Relaxed structures from a DFT study of these cases:
- C on O's site with added F near the interface of amorphous SiO2 on amorphous InGaZnO4 (model 2)
- C on O's site near the interface of amorphous SiO2 on amorphous InGaZnO4 (model 2)

They can include metastable forms and reference structures, such as a clean host or a free molecule. Learned potentials proposed many of the starting structures, and made any amorphous part.

A periodic cell (CGa20In20O149Si35Zn20, charge -2), relaxed in r2SCAN:
245
Lattice="11 0 0 0 11 0 0 0 26.7144" pbc="T T T"
In 8.394 5.839 0.109
In 0.034 9.047 0.079
O 3.509 9.061 0.15
Zn 9.033 1.148 0.244
O 7.018 1.467 0.195
O 7.239 3.99 0.531
Zn 10.709 3.532 0.633
O 6.714 7 0.744
O 6.864 9.594 0.948
O 9.789 10.549 1.006
Ga 2.588 10.535 1.125
Zn 2.678 7.572 1.26
O 9.75 7.798 1.268
Zn 6.107 0.36 1.474
O 3.975 6.241 1.67
O 4.266 0.025 1.832
O 9.527 2.404 1.773
Zn 2.349 2.555 1.754
O 1.455 9.19 1.816
O 1.008 4.061 2.029
O 9.077 5.33 2.075
O 1.645 0.852 2.16
Zn 10.713 6.538 2.347
In 8.535 9.219 2.289
Zn 10.58 0.739 2.458
In 7.892 3.432 2.58
In 5.73 6.666 2.585
O 3.617 3.356 2.868
O 1.503 6.829 2.901
O 6.577 1.89 3.217
In 2.859 5.242 3.192
O 7.49 7.635 3.446
Ga 4.535 10.229 3.506
O 8.923 10.839 3.541
O 6.747 5.053 3.609
Ga 1.611 8.573 3.648
O 3.519 8.724 3.69
O 6.357 10.207 3.712
In 0.072 3.622 3.843
Ga 8.498 5.964 3.843
Zn 4.803 2.378 3.996
O 0.161 1.635 4.222
Zn 1.909 0.816 4.301
O 9.13 4.064 4.375
O 4.443 6.269 4.392
O 10.093 6.731 4.367
O 3.856 0.626 4.495
Ga 7.344 0.668 4.483
O 0.9 10.013 4.605
O 1.594 4.627 5.025
Zn 6.887 8.682 5.105
Zn 10.06 0.122 5.162
Ga 5.715 5.153 5.316
O 4.548 3.644 5.538
Ga 3.712 7.725 5.455
O 1.783 7.776 5.513
O 8.633 1.417 5.645
O 5.024 9.045 5.923
Ga 2.766 3.601 6.136
In 0.193 6.364 6.135
O 6.642 6.77 6.055
O 8.306 9.613 6.053
O 6.181 0.989 6.179
O 2.383 1.777 6.27
O 7.021 4.248 6.362
In 4.288 0.11 6.532
In 9.075 3.316 6.472
Ga 1.062 9.484 6.461
O 10.977 10.992 6.91
O 9.478 5.375 6.993
O 4.02 6.668 6.994
Zn 6.167 2.724 7.245
O 2.685 9.858 7.227
Zn 7.885 0.472 7.32
O 0.015 3.092 7.29
Ga 7.703 5.849 7.291
Ga 0.905 1.479 7.436
O 10.815 8.332 7.393
Zn 5.591 7.772 7.478
Ga 9.001 8.865 7.559
O 2.784 4.141 7.888
O 8.053 2.342 8.14
O 1.107 6.163 8.057
O 8.141 7.45 8.342
Ga 2.996 6.039 8.361
O 4.456 0.571 8.581
Zn 0.696 4.299 8.751
O 8.327 10.16 8.751
O 5.365 3.063 8.932
Zn 3.283 2.542 8.996
O 7.067 5.333 8.982
O 5.372 8.725 9.049
O 1.686 1.337 9.091
Ga 0.608 7.755 9.202
In 3.494 9.716 9.167
O 2.548 7.732 9.521
O 4.175 5.782 9.797
Ga 8.628 6.093 9.85
Ga 8.589 2.7 9.875
Ga 5.616 4.616 9.908
O 0.45 9.508 9.998
Zn 9.808 10.558 10.007
O 9.937 1.461 10.052
O 10.257 7.018 10.193
In 7.004 8.93 10.28
In 5.292 1.317 10.413
Ga 0.635 2.05 10.523
O 9.029 4.378 10.522
C 0.99 3.921 10.646
O 3.856 2.711 10.906
O 3.441 10.591 11.046
O 7.313 2.04 11.099
Ga 3.7 7.075 11.139
O 7.84 7.147 11.176
O 6.046 10.568 11.323
O 8.705 9.734 11.5
Ga 2.646 3.932 11.58
O 5.949 4.74 11.723
In 1.511 10.102 11.702
Zn 10.645 4.741 11.789
O 5.277 7.861 11.9
O 0.799 1.032 12.089
In 9.644 7.947 12.22
O 2.651 8.261 12.24
O 3.05 5.704 12.279
In 7.585 0.337 12.472
Zn 6.987 3.382 12.606
In 4.357 9.651 12.74
In 6.697 6.397 12.774
O 10.723 6.323 12.892
Zn 1.47 6.95 13.095
O 0.258 9.105 13.266
O 2.646 3.389 13.393
O 6.241 1.862 13.534
O 8.011 4.727 13.647
O 10.288 3.417 13.68
In 0.952 2.157 13.806
O 8.143 7.612 13.845
O 2.447 10.463 13.797
O 8.917 0.637 13.919
In 3.522 5.039 14.217
O 5.618 10.481 14.16
O 5.313 6.21 14.434
Si 1.121 9.843 14.453
Si 9.151 4.072 14.622
Si 5.644 0.986 14.758
O 0.171 0.042 15.036
O 2.197 6.439 15.073
O 4.182 1.515 15.239
Si 9.538 10.941 15.196
Si 8.15 8.094 15.382
O 8.289 3.027 15.538
O 9.013 9.442 15.451
O 4.015 8.224 15.614
O 1.65 2.451 15.69
Si 5.3 7.239 15.709
O 1.411 8.859 15.705
O 9.865 4.995 15.792
O 6.581 8.181 15.824
Si 2.506 7.726 16.009
O 6.601 1.097 16.085
Si 3.17 2.407 16.097
O 3.907 3.972 16.149
O 9.2 0.757 16.55
Si 7.983 1.813 16.537
O 8.766 7.166 16.544
O 5.1 6.229 16.973
Si 9.395 5.806 17.102
Si 4.673 4.737 17.411
O 3.171 1.966 17.648
O 2.524 7.501 17.608
O 5.945 3.9 17.868
O 8.307 4.999 17.993
O 7.938 2.348 18.071
O 10.561 6.208 18.164
O 0.758 0.792 18.395
Si 7.411 3.787 18.549
O 3.663 4.808 18.652
Si 2.03 1.784 18.76
Si 2.582 7.915 19.162
O 1.404 3.19 19.261
O 9.876 9.787 19.262
O 3.002 9.454 19.426
Si 10.871 0.064 19.55
Si 10.867 6.563 19.715
O 1.148 7.54 19.791
O 2.905 1.088 19.942
O 3.665 7.045 19.975
Si 3.816 5.455 20.134
O 7.352 3.839 20.163
O 9.954 1.154 20.348
O 0.136 5.157 20.504
O 9.71 7.444 20.459
Si 2.579 10.608 20.494
Si 9.31 9.007 20.615
O 0.982 10.512 20.611
Si 1.272 4.001 20.655
O 5.265 5.258 20.753
O 2.665 4.755 21.021
O 7.719 9.07 20.982
Si 6.496 4.453 21.392
Si 9.414 0.616 21.788
O 1.006 2.882 21.794
O 9.847 10.006 21.837
O 7.79 0.567 21.876
O 3.233 10.487 21.938
Si 7.267 10.044 22.234
O 5.866 3.26 22.277
O 7.36 5.476 22.266
O 5.678 9.889 22.341
O 10.05 1.545 22.939
Si 4.407 10.614 23.019
Si 0.475 2.288 23.194
O 4.875 1.111 23.389
O 9.65 5.054 23.409
O 8.789 7.452 23.371
Si 8.271 5.915 23.531
Si 5.316 2.635 23.642
O 7.89 9.799 23.718
O 1.392 1.237 24.036
O 3.965 3.375 24.202
O 0.472 3.509 24.231
O 0.985 6.021 24.288
O 3.852 9.908 24.345
Si 8.887 8.706 24.401
Si 10.799 4.933 24.517
O 6.479 2.809 24.768
O 3.282 7.347 24.828
O 10.343 9.17 24.841
O 7.571 5.667 24.933
Si 2.099 6.391 25.409
Si 4.019 8.693 25.391
O 5.615 8.444 25.477
Si 1.22 1.282 25.671
Si 3.482 3.53 25.741
O 8.167 8.253 25.803
O 2.779 4.97 25.93
O 10.242 4.942 26.056
O 10.795 1.847 26.192
O 2.389 2.381 26.254
O 1.563 10.828 26.273
Si 6.393 2.906 26.396
O 1.33 7.169 26.592
Si 6.76 8.377 26.592
O 4.783 3.177 26.675

A periodic cell (CGa20In20O149Si35Zn20, charge -1, net moment 1 μB), relaxed in r2SCAN:
245
Lattice="11 0 0 0 11 0 0 0 26.7144" pbc="T T T"
In 8.407 5.795 0.105
O 3.523 9.049 0.147
In 10.997 9.036 0.07
Zn 9.028 1.157 0.24
O 6.99 1.452 0.156
O 7.247 3.958 0.539
Zn 10.724 3.516 0.631
O 6.708 6.922 0.732
O 6.811 9.502 0.905
Zn 5.923 0.198 1.049
O 9.751 10.544 0.995
Ga 2.55 10.515 1.108
Zn 2.664 7.557 1.243
O 9.726 7.807 1.282
Zn 2.355 2.542 1.748
O 3.962 6.235 1.675
O 4.232 0.04 1.8
O 9.53 2.402 1.779
O 1.441 9.172 1.807
O 1.018 4.056 2.029
O 9.082 5.326 2.086
O 1.627 0.84 2.151
In 8.494 9.236 2.279
Zn 10.702 6.563 2.358
Zn 10.561 0.73 2.458
In 7.895 3.434 2.596
In 5.72 6.665 2.583
O 3.575 3.338 2.924
O 1.494 6.828 2.921
In 2.844 5.238 3.189
O 6.595 1.991 3.35
O 7.472 7.646 3.438
Ga 4.567 10.257 3.475
O 8.932 10.839 3.539
O 6.747 5.072 3.625
Ga 1.63 8.579 3.638
O 3.537 8.749 3.688
O 6.371 10.199 3.744
In 0.068 3.607 3.827
Ga 8.488 5.98 3.835
Zn 4.814 2.4 4.025
O 0.169 1.627 4.241
Zn 1.917 0.808 4.264
O 9.141 4.07 4.386
O 4.433 6.268 4.396
O 10.071 6.755 4.384
O 3.859 0.629 4.482
Ga 7.35 0.683 4.463
O 0.914 10.008 4.603
O 1.565 4.632 5.056
Zn 6.886 8.692 5.107
Zn 10.062 0.099 5.16
Ga 5.713 5.157 5.32
Ga 3.723 7.725 5.45
O 1.795 7.777 5.524
O 4.54 3.66 5.588
O 8.634 1.382 5.663
O 5.022 9.035 5.952
Ga 2.753 3.607 6.145
In 0.203 6.349 6.112
O 6.649 6.769 6.067
O 8.314 9.598 6.07
O 6.174 0.982 6.214
O 2.403 1.777 6.291
In 9.057 3.288 6.448
O 7.024 4.242 6.367
In 4.287 0.105 6.519
Ga 1.082 9.467 6.452
O 10.976 10.956 6.912
O 9.505 5.34 7.013
O 4.021 6.653 7
Zn 6.16 2.718 7.248
O 2.683 9.879 7.248
Zn 7.862 0.447 7.318
O 10.985 3.031 7.289
Ga 7.724 5.831 7.268
Ga 0.91 1.44 7.409
O 10.838 8.33 7.425
Zn 5.593 7.762 7.48
Ga 9.024 8.872 7.569
O 2.732 4.122 7.922
O 8.046 2.328 8.146
O 1.107 6.153 8.061
O 8.197 7.426 8.335
Ga 2.99 6.039 8.361
O 4.445 0.603 8.589
Zn 0.618 4.293 8.632
O 8.322 10.144 8.773
Zn 3.31 2.486 8.934
O 5.367 3.076 8.95
O 7.047 5.353 8.974
O 1.68 1.318 9.078
O 5.386 8.722 9.053
Ga 0.62 7.774 9.196
In 3.521 9.723 9.169
O 2.543 7.747 9.526
O 4.145 5.775 9.814
Ga 8.598 6.136 9.793
Ga 8.601 2.705 9.861
Ga 5.61 4.638 9.907
Zn 9.776 10.569 10.035
O 9.947 1.473 10.089
O 0.385 9.471 10.088
O 10.325 6.911 10.197
In 6.982 8.94 10.322
In 5.304 1.361 10.414
O 9.173 4.409 10.357
Ga 0.667 2.003 10.499
C 1.061 3.9 10.554
O 3.784 2.704 10.882
O 3.439 10.595 11.045
O 7.326 2.087 11.106
Ga 3.715 7.077 11.156
O 7.888 7.155 11.183
Zn 10.77 5.176 11.344
O 6.039 10.611 11.318
O 8.681 9.748 11.534
Ga 2.669 3.925 11.659
O 5.971 4.751 11.714
In 1.525 10.113 11.725
O 5.315 7.875 11.879
O 0.857 1.075 12.092
O 3.059 5.699 12.295
In 9.649 7.996 12.268
O 2.698 8.274 12.259
In 7.563 0.366 12.496
Zn 6.998 3.399 12.638
In 4.375 9.669 12.741
In 6.727 6.399 12.787
O 10.798 6.356 12.823
Zn 1.504 7.035 13.188
O 0.297 9.094 13.309
O 2.614 3.406 13.437
O 6.219 1.881 13.532
O 8.037 4.742 13.628
O 10.28 3.352 13.732
O 2.46 10.486 13.802
O 8.93 0.643 13.907
In 0.924 2.143 13.872
O 8.181 7.613 13.86
O 5.642 10.497 14.149
In 3.509 5.059 14.265
O 5.308 6.237 14.421
Si 1.147 9.873 14.487
Si 9.161 4.068 14.623
Si 5.644 0.998 14.769
O 0.178 0.075 15.027
O 2.2 6.493 15.091
Si 9.54 10.965 15.198
O 4.182 1.515 15.251
Si 8.176 8.107 15.401
O 8.244 3.064 15.541
O 9.033 9.461 15.453
O 4.038 8.249 15.63
O 1.664 2.451 15.732
Si 5.316 7.253 15.712
O 9.863 5.011 15.784
O 6.602 8.188 15.815
O 1.444 8.912 15.751
Si 2.532 7.767 16.05
O 6.61 1.098 16.083
Si 3.184 2.406 16.131
O 3.917 3.978 16.16
O 9.21 0.796 16.538
Si 7.979 1.84 16.54
O 8.795 7.187 16.56
O 5.115 6.232 16.963
Si 9.403 5.809 17.108
Si 4.678 4.751 17.428
O 2.553 7.519 17.636
O 3.197 1.965 17.679
O 5.941 3.907 17.893
O 8.301 5.009 17.986
O 7.938 2.359 18.075
O 10.575 6.193 18.168
O 0.769 0.791 18.405
Si 7.415 3.797 18.56
O 3.65 4.841 18.648
Si 2.038 1.784 18.779
Si 2.587 7.926 19.198
O 1.408 3.194 19.26
O 9.881 9.785 19.258
O 3.006 9.463 19.458
Si 10.871 0.063 19.556
Si 10.869 6.559 19.721
O 1.144 7.545 19.796
O 2.902 1.094 19.971
O 3.661 7.051 20.014
Si 3.811 5.458 20.144
O 7.37 3.84 20.172
O 9.943 1.148 20.348
O 9.702 7.438 20.449
O 0.14 5.157 20.514
Si 2.571 10.616 20.523
Si 9.304 9.002 20.605
O 0.973 10.517 20.627
Si 1.273 3.998 20.659
O 5.27 5.249 20.732
O 2.67 4.744 21.029
O 7.711 9.066 20.965
Si 6.49 4.444 21.389
Si 9.408 0.606 21.789
O 1.004 2.872 21.789
O 9.835 9.994 21.836
O 7.784 0.557 21.888
O 3.208 10.494 21.974
Si 7.255 10.031 22.222
O 5.847 3.249 22.262
O 7.339 5.468 22.275
O 5.664 9.893 22.32
O 10.049 1.532 22.941
Si 4.407 10.614 23.025
Si 0.475 2.274 23.187
O 4.877 1.106 23.41
O 9.628 5.001 23.41
O 8.807 7.416 23.365
Si 8.264 5.887 23.531
Si 5.303 2.638 23.634
O 7.86 9.754 23.708
O 1.391 1.222 24.032
O 3.949 3.373 24.196
O 0.483 3.491 24.231
O 0.949 6.014 24.282
Si 8.878 8.677 24.383
O 3.881 9.906 24.365
Si 10.785 4.903 24.509
O 6.465 2.834 24.759
O 3.233 7.344 24.81
O 10.322 9.169 24.835
O 7.567 5.646 24.937
Si 2.062 6.381 25.4
O 5.592 8.346 25.449
Si 4.006 8.662 25.378
Si 1.212 1.27 25.662
Si 3.464 3.528 25.732
O 8.164 8.204 25.787
O 2.752 4.963 25.925
O 10.241 4.914 26.055
O 10.791 1.837 26.193
O 2.385 2.364 26.257
O 1.543 10.809 26.261
Si 6.376 2.915 26.383
O 1.305 7.159 26.593
Si 6.745 8.273 26.55
O 4.768 3.183 26.673

A periodic cell (CGa20In20O149Si35Zn20, charge -1, net moment 1 μB), relaxed in r2SCAN:
245
Lattice="11 0 0 0 11 0 0 0 26.7144" pbc="T T T"
In 8.395 5.78 0.096
In 10.996 9.037 0.076
O 3.522 9.052 0.147
Zn 9.023 1.157 0.243
O 6.986 1.441 0.155
O 7.246 3.947 0.532
Zn 10.719 3.515 0.633
O 6.705 6.914 0.731
O 6.817 9.495 0.906
O 9.749 10.548 0.999
Zn 5.923 0.189 1.058
Ga 2.549 10.518 1.111
Zn 2.661 7.562 1.247
O 9.729 7.814 1.292
Zn 2.346 2.549 1.748
O 3.963 6.241 1.674
O 4.228 0.042 1.803
O 9.523 2.403 1.779
O 1.438 9.176 1.809
O 1.009 4.061 2.029
O 1.621 0.846 2.15
O 9.072 5.329 2.084
In 8.497 9.241 2.286
Zn 10.7 6.559 2.356
Zn 10.556 0.737 2.462
In 7.894 3.44 2.6
In 5.719 6.668 2.586
O 3.576 3.347 2.909
O 1.493 6.832 2.917
In 2.847 5.246 3.192
O 6.593 1.999 3.352
O 7.469 7.652 3.441
Ga 4.56 10.265 3.484
O 8.93 10.848 3.547
O 6.747 5.077 3.632
Ga 1.62 8.582 3.642
O 3.527 8.76 3.687
O 6.368 10.212 3.738
In 0.068 3.621 3.834
Ga 8.486 5.986 3.839
Zn 4.811 2.413 4.016
O 0.171 1.64 4.244
Zn 1.911 0.809 4.258
O 9.14 4.079 4.394
O 4.436 6.28 4.396
O 10.073 6.753 4.382
O 3.85 0.643 4.481
Ga 7.346 0.693 4.468
O 0.902 10.017 4.604
O 1.572 4.639 5.048
Zn 6.878 8.701 5.102
Zn 10.061 0.121 5.166
Ga 5.714 5.168 5.329
Ga 3.716 7.739 5.445
O 1.788 7.786 5.519
O 4.54 3.669 5.572
O 8.628 1.399 5.667
O 5.014 9.055 5.941
Ga 2.758 3.615 6.138
In 0.195 6.36 6.12
O 6.651 6.773 6.081
O 8.3 9.599 6.075
O 6.168 0.984 6.228
O 2.409 1.786 6.316
O 7.013 4.25 6.389
In 4.266 0.129 6.523
In 9.059 3.311 6.459
Ga 1.063 9.481 6.454
O 10.975 10.983 6.918
O 9.495 5.368 7.037
O 4.029 6.676 6.993
O 2.671 9.878 7.244
Zn 7.868 0.441 7.314
Zn 6.162 2.715 7.268
O 10.996 3.082 7.284
Ga 7.71 5.836 7.308
Ga 0.895 1.477 7.416
O 10.817 8.333 7.406
Zn 5.593 7.796 7.468
Ga 8.996 8.843 7.569
O 2.759 4.145 7.906
O 8.056 2.329 8.144
O 1.122 6.178 8.054
Ga 3.011 6.044 8.354
O 8.139 7.43 8.374
O 4.392 0.614 8.594
Zn 0.675 4.315 8.678
O 8.328 10.139 8.767
Zn 3.288 2.51 8.936
O 5.364 3.057 8.972
O 7.157 5.245 9.024
O 1.613 1.401 9.115
O 5.383 8.736 9.054
Ga 0.63 7.769 9.187
In 3.508 9.715 9.162
O 2.568 7.734 9.53
O 4.201 5.786 9.79
Ga 8.689 6.085 9.841
Ga 8.543 2.692 9.871
Ga 5.64 4.62 9.915
O 0.476 9.517 10.011
Zn 9.809 10.519 10.004
O 9.856 1.432 10.159
O 10.295 7.02 10.19
In 7.014 8.903 10.295
In 5.223 1.319 10.451
Ga 0.552 2.026 10.537
O 9.157 4.345 10.519
C 0.985 3.917 10.582
O 3.732 2.72 10.881
O 3.47 10.618 11.044
O 7.263 2.077 11.102
Ga 3.733 7.085 11.126
O 7.878 7.103 11.181
O 6.062 10.577 11.325
O 8.716 9.699 11.514
Ga 2.628 3.983 11.612
O 5.937 4.73 11.739
In 1.544 10.11 11.706
Zn 10.503 4.611 11.939
O 5.324 7.86 11.875
O 0.814 1.043 12.091
In 9.677 7.907 12.213
O 2.711 8.283 12.24
O 3.068 5.721 12.278
In 7.621 0.356 12.429
Zn 6.937 3.366 12.651
In 4.398 9.652 12.729
O 10.808 6.267 12.832
In 6.711 6.387 12.773
Zn 1.511 6.992 13.115
O 0.303 9.042 13.275
O 2.588 3.426 13.4
O 6.215 1.823 13.522
O 8.062 4.693 13.604
O 10.329 3.408 13.655
In 0.989 2.081 13.85
O 8.198 7.546 13.838
O 2.436 10.494 13.781
O 8.931 0.658 13.893
In 3.514 5.045 14.243
O 5.6 10.45 14.194
O 5.32 6.196 14.424
Si 1.137 9.834 14.455
Si 9.171 4.045 14.619
Si 5.633 0.961 14.767
O 0.168 0.038 15
O 2.203 6.468 15.068
O 4.176 1.513 15.24
Si 9.533 10.935 15.167
Si 8.188 8.064 15.366
O 9.023 9.431 15.389
O 8.308 2.989 15.503
O 4.047 8.216 15.62
O 1.658 2.442 15.716
Si 5.324 7.221 15.708
O 1.452 8.888 15.724
O 9.876 4.968 15.782
O 6.62 8.143 15.8
Si 2.535 7.739 16.026
O 6.6 1.092 16.082
Si 3.18 2.397 16.126
O 3.906 3.966 16.153
O 9.197 0.73 16.531
Si 7.988 1.795 16.53
O 8.832 7.167 16.532
O 5.122 6.209 16.966
Si 9.412 5.786 17.1
Si 4.678 4.727 17.42
O 2.547 7.498 17.617
O 3.183 1.951 17.67
O 5.941 3.872 17.867
O 8.288 4.996 17.956
O 7.959 2.348 18.052
O 10.574 6.158 18.169
O 0.761 0.779 18.401
Si 7.414 3.778 18.541
O 3.658 4.812 18.647
Si 2.032 1.769 18.778
Si 2.586 7.907 19.177
O 1.408 3.18 19.261
O 9.877 9.77 19.257
O 3.003 9.445 19.441
Si 10.868 0.047 19.554
Si 10.871 6.541 19.721
O 1.144 7.527 19.782
O 2.902 1.074 19.962
O 3.661 7.034 19.993
Si 3.815 5.443 20.138
O 7.364 3.826 20.152
O 9.945 1.133 20.348
O 9.704 7.422 20.445
O 0.144 5.143 20.519
Si 2.573 10.594 20.512
Si 9.305 8.986 20.607
O 0.975 10.496 20.618
Si 1.277 3.984 20.661
O 5.274 5.242 20.728
O 2.675 4.731 21.026
O 7.713 9.05 20.969
Si 6.496 4.434 21.379
Si 9.41 0.592 21.79
O 1.008 2.858 21.79
O 9.838 9.98 21.835
O 7.787 0.542 21.886
O 3.212 10.47 21.961
Si 7.257 10.017 22.224
O 5.853 3.244 22.258
O 7.356 5.456 22.254
O 5.666 9.88 22.321
O 10.05 1.522 22.939
Si 4.407 10.604 23.019
Si 0.476 2.265 23.188
O 4.871 1.1 23.39
O 9.634 4.995 23.404
O 8.809 7.407 23.362
Si 8.268 5.877 23.522
Si 5.302 2.63 23.627
O 7.863 9.743 23.71
O 1.389 1.214 24.034
O 3.949 3.365 24.191
O 0.485 3.486 24.228
O 0.952 6.009 24.284
Si 8.88 8.665 24.386
O 3.88 9.903 24.362
Si 10.788 4.899 24.508
O 6.462 2.817 24.754
O 3.234 7.343 24.812
O 10.322 9.159 24.839
O 7.562 5.631 24.922
Si 2.064 6.378 25.403
Si 4.006 8.662 25.38
O 5.593 8.348 25.452
Si 1.209 1.268 25.665
Si 3.463 3.522 25.728
O 8.164 8.185 25.786
O 2.756 4.96 25.922
O 10.237 4.91 26.051
O 10.787 1.836 26.192
O 2.382 2.363 26.254
O 1.539 10.808 26.264
Si 6.374 2.902 26.379
O 1.306 7.156 26.595
Si 6.747 8.268 26.553
O 4.767 3.175 26.668

A periodic cell (CGa20In20O149Si35Zn20, charge +2), relaxed in r2SCAN:
245
Lattice="11 0 0 0 11 0 0 0 26.7144" pbc="T T T"
In 10.968 9.028 0.016
In 8.398 5.814 0.087
Zn 9.003 1.169 0.222
O 6.974 1.482 0.17
O 3.524 9.024 0.164
Zn 10.732 3.517 0.609
O 7.233 3.981 0.567
O 6.692 6.916 0.727
Zn 5.858 0.168 0.903
O 6.772 9.491 0.875
O 9.715 10.539 0.959
Ga 2.533 10.486 1.07
Zn 2.656 7.533 1.227
O 9.712 7.794 1.254
Zn 2.381 2.526 1.692
O 3.942 6.196 1.676
O 4.206 0.066 1.765
O 9.566 2.409 1.828
O 1.421 9.16 1.804
O 1.044 4.056 2.013
O 1.597 0.83 2.117
O 9.086 5.333 2.103
In 8.475 9.228 2.216
Zn 10.713 6.557 2.3
Zn 10.561 0.699 2.401
In 7.913 3.455 2.584
In 5.716 6.62 2.555
O 1.476 6.802 2.944
O 3.485 3.264 3.038
In 2.828 5.206 3.166
O 6.622 2.036 3.399
O 7.453 7.643 3.418
Ga 4.568 10.262 3.418
O 8.969 10.8 3.523
Ga 1.63 8.569 3.608
O 6.777 5.066 3.654
O 3.546 8.744 3.665
O 6.371 10.212 3.712
In 0.079 3.561 3.772
Ga 8.502 6.011 3.821
Zn 4.83 2.377 4.027
Zn 1.939 0.758 4.124
O 0.239 1.618 4.311
Ga 7.406 0.662 4.366
O 9.197 4.082 4.426
O 4.459 6.225 4.387
O 10.052 6.795 4.422
O 3.84 0.605 4.475
O 0.917 9.988 4.611
Zn 6.864 8.69 5.025
Zn 10.134 0.103 5.127
O 1.579 4.599 5.113
Ga 5.757 5.14 5.325
Ga 3.74 7.694 5.394
O 1.822 7.765 5.507
O 8.643 1.317 5.635
O 4.608 3.629 5.664
O 5.035 9.002 5.917
In 0.274 6.314 6.035
O 6.723 6.697 6.121
O 8.274 9.511 6.069
O 6.159 0.908 6.248
Ga 2.808 3.591 6.167
In 9.089 3.227 6.401
O 7.077 4.176 6.409
Ga 1.094 9.423 6.435
In 4.256 0.068 6.499
O 2.537 1.768 6.485
O 4.089 6.625 6.958
O 0.004 10.921 6.955
Zn 7.853 0.287 7.207
Zn 6.112 2.641 7.178
O 9.616 5.325 7.157
O 10.996 2.986 7.268
Ga 7.797 5.725 7.283
O 2.688 9.798 7.271
Ga 0.943 1.415 7.399
Zn 5.63 7.775 7.41
O 10.86 8.284 7.442
Ga 9.039 8.736 7.495
O 2.754 4.105 7.996
O 1.285 6.228 8
O 8.097 2.158 8.098
Zn 0.716 4.402 8.424
Ga 3.159 5.999 8.363
O 8.165 7.361 8.425
O 4.34 0.555 8.6
O 8.454 10.045 8.723
Zn 3.299 2.409 8.948
O 5.428 2.961 8.973
O 5.464 8.701 9.019
O 7.47 4.979 9.063
O 1.511 1.443 9.178
Ga 0.788 7.706 9.176
In 3.547 9.604 9.154
O 4.446 5.775 9.726
Ga 8.896 6.064 9.71
O 2.717 7.599 9.657
Zn 10.087 10.257 9.733
Ga 8.437 2.426 9.808
Ga 5.816 4.556 9.789
O 0.8 9.469 10.012
C 10.852 3.788 10.073
O 9.601 4.061 10.23
O 10.463 6.916 10.173
In 7.174 8.677 10.177
In 5.286 1.122 10.398
O 9.651 1.115 10.425
Ga 0.407 1.933 10.563
O 3.743 2.46 10.936
O 3.669 10.558 11.048
O 7.251 2.054 11.194
O 8.033 6.789 11.192
Ga 3.894 6.997 11.157
O 6.402 10.466 11.2
O 8.998 9.366 11.319
O 5.905 4.543 11.676
O 5.561 7.77 11.793
In 1.743 10.177 11.808
In 8.237 0.214 11.92
O 0.857 1.082 12.078
Ga 4.027 3.722 12.157
In 9.791 7.648 12.219
O 3.475 5.57 12.316
O 3.009 8.349 12.371
In 4.816 9.614 12.569
Zn 6.987 3.217 12.742
In 6.769 6.21 12.788
O 0.257 6.321 12.806
Zn 0.722 4.587 13.035
O 2.396 3.602 13.348
O 0.377 9.051 13.312
Zn 1.67 7.419 13.358
O 5.219 2.814 13.527
O 8.093 4.484 13.646
O 10.477 3.309 13.735
O 5.353 0.131 13.786
O 8.302 7.291 13.82
O 8.529 0.537 13.851
O 2.119 10.837 13.943
In 1.17 1.845 14.004
In 3.434 5.215 14.417
O 5.306 6.281 14.409
Si 5.166 1.506 14.566
Si 0.92 9.965 14.58
Si 9.279 3.948 14.665
O 10.829 0.101 15.05
Si 9.19 10.842 15.126
O 2.173 6.671 15.187
O 9.115 9.239 15.218
O 3.728 1.66 15.292
Si 8.185 7.938 15.305
O 6.608 8.288 15.549
O 8.632 2.822 15.6
O 4.044 8.39 15.565
O 6.283 1.718 15.723
O 9.896 5.045 15.715
Si 5.305 7.363 15.652
O 1.45 2.817 15.783
O 1.418 9.066 15.818
Si 2.56 7.967 16.132
O 3.797 4.151 16.247
Si 2.942 2.654 16.283
O 8.51 0.403 16.464
Si 7.72 1.812 16.456
O 8.584 7.045 16.568
O 5.076 6.401 16.936
Si 9.395 5.751 17.108
Si 4.632 4.944 17.489
O 2.654 7.726 17.696
O 3.026 2.126 17.772
O 5.912 4.103 17.862
O 7.644 2.274 17.996
O 8.416 4.798 17.953
O 10.531 6.265 18.137
O 0.648 0.909 18.468
Si 7.341 3.76 18.55
O 3.603 5.026 18.695
Si 1.893 1.904 18.899
O 1.28 3.328 19.324
Si 2.568 8.059 19.288
O 9.798 9.88 19.269
Si 10.771 0.149 19.623
O 2.967 9.593 19.563
Si 10.811 6.662 19.705
O 1.083 7.652 19.739
O 2.788 1.221 20.059
O 7.276 3.819 20.148
O 3.597 7.163 20.138
Si 3.753 5.566 20.235
O 9.833 1.226 20.411
O 9.622 7.524 20.399
O 0.074 5.296 20.548
Si 9.21 9.078 20.602
Si 2.486 10.735 20.617
Si 1.18 4.122 20.732
O 0.888 10.607 20.677
O 5.22 5.291 20.771
O 7.619 9.13 20.957
O 2.602 4.831 21.082
Si 6.437 4.446 21.394
O 0.895 2.982 21.842
O 9.746 10.044 21.849
Si 9.313 0.656 21.851
O 7.694 0.599 21.961
O 3.115 10.626 22.067
Si 7.163 10.061 22.239
O 5.796 3.251 22.265
O 7.334 5.441 22.256
O 5.57 9.924 22.324
O 9.985 1.565 23.001
Si 4.353 10.66 23.079
Si 0.411 2.312 23.225
O 8.775 7.408 23.343
O 9.605 4.991 23.425
O 4.875 1.12 23.509
Si 8.239 5.878 23.521
Si 5.284 2.664 23.659
O 7.775 9.73 23.713
O 1.351 1.245 24.03
O 3.925 3.402 24.211
O 0.451 3.494 24.312
O 0.915 6.025 24.285
Si 8.832 8.673 24.355
O 3.839 9.921 24.409
Si 10.755 4.918 24.529
O 6.447 2.89 24.778
O 3.199 7.339 24.812
O 10.272 9.186 24.801
O 7.54 5.646 24.93
Si 2.03 6.379 25.4
O 5.564 8.319 25.427
Si 3.981 8.648 25.375
Si 1.193 1.266 25.658
Si 3.44 3.542 25.741
O 8.146 8.186 25.778
O 2.705 4.964 25.95
O 10.224 4.941 26.085
O 10.781 1.825 26.231
O 1.518 10.793 26.242
O 2.377 2.352 26.272
Si 6.354 2.949 26.397
Si 6.718 8.255 26.521
O 1.277 7.162 26.6
O 4.742 3.206 26.701
